Relaxed surfaces of Pb2SiO5 (C2/c)

Miller indices refer to the conventional cell with roughly a = 7.0 Å, b = 9.3 Å, c = 7.5 Å, beta = 114.0°. A slab's termination, or an adsorbate's site, needn't be the most stable one. Unless it was free, the lattice is the bulk crystal's, which may come from another functional.

A (100) slab (40 O, 16 Pb and 8 Si atoms), relaxed in r2SCAN:
64
Lattice="7.4005 0 0 0 9.4694 0 0 0 26.2184" pbc="T T F"
O 0.769 0.921 7.439
O 4.469 8.549 7.439
O 2.945 2.596 7.664
O 6.645 6.873 7.664
Pb 5.821 1.186 7.945
O 5.645 3.91 7.861
O 1.945 5.559 7.861
Pb 2.12 8.283 7.945
Si 1.686 1.851 8.411
Pb 3.681 4.47 8.375
Pb 7.382 5 8.375
Si 5.387 7.619 8.411
O 0.711 2.984 9.117
O 4.412 6.486 9.117
O 2.371 0.718 9.432
O 6.071 8.751 9.432
O 3.445 3.925 10.413
O 7.145 5.545 10.413
O 5.327 2.013 10.745
O 1.627 7.457 10.745
Pb 2.201 0.002 11.514
Si 4.157 2.914 11.492
Si 0.457 6.555 11.492
Pb 5.902 9.467 11.514
O 0.359 0.881 11.582
Pb 0.101 3.235 11.559
Pb 3.801 6.234 11.559
O 4.059 8.588 11.582
O 3.002 1.962 12.154
O 6.703 7.507 12.154
O 4.906 3.878 12.594
O 1.206 5.592 12.594
O 5.654 0.857 13.625
O 1.953 8.612 13.625
O 0.157 2.772 14.064
O 3.857 6.697 14.064
O 2.801 3.853 14.636
O 6.501 5.616 14.636
Pb 3.059 1.499 14.659
Si 6.403 1.82 14.726
Pb 0.958 4.733 14.704
Pb 4.658 4.737 14.704
Si 2.703 7.649 14.726
Pb 6.759 7.97 14.659
O 5.233 2.722 15.474
O 1.533 6.747 15.474
O 7.115 0.81 15.805
O 3.415 8.659 15.805
O 0.788 4.017 16.786
O 4.489 5.453 16.786
O 2.448 1.751 17.101
O 6.148 7.719 17.101
Pb 6.879 0.265 17.844
Si 1.473 2.884 17.807
Si 5.173 6.585 17.807
Pb 3.178 9.204 17.844
Pb 4.739 3.549 18.273
Pb 1.039 5.921 18.273
O 4.915 0.824 18.358
O 1.215 8.645 18.358
O 0.214 2.138 18.554
O 3.915 7.331 18.554
O 2.391 3.814 18.779
O 6.091 5.655 18.779
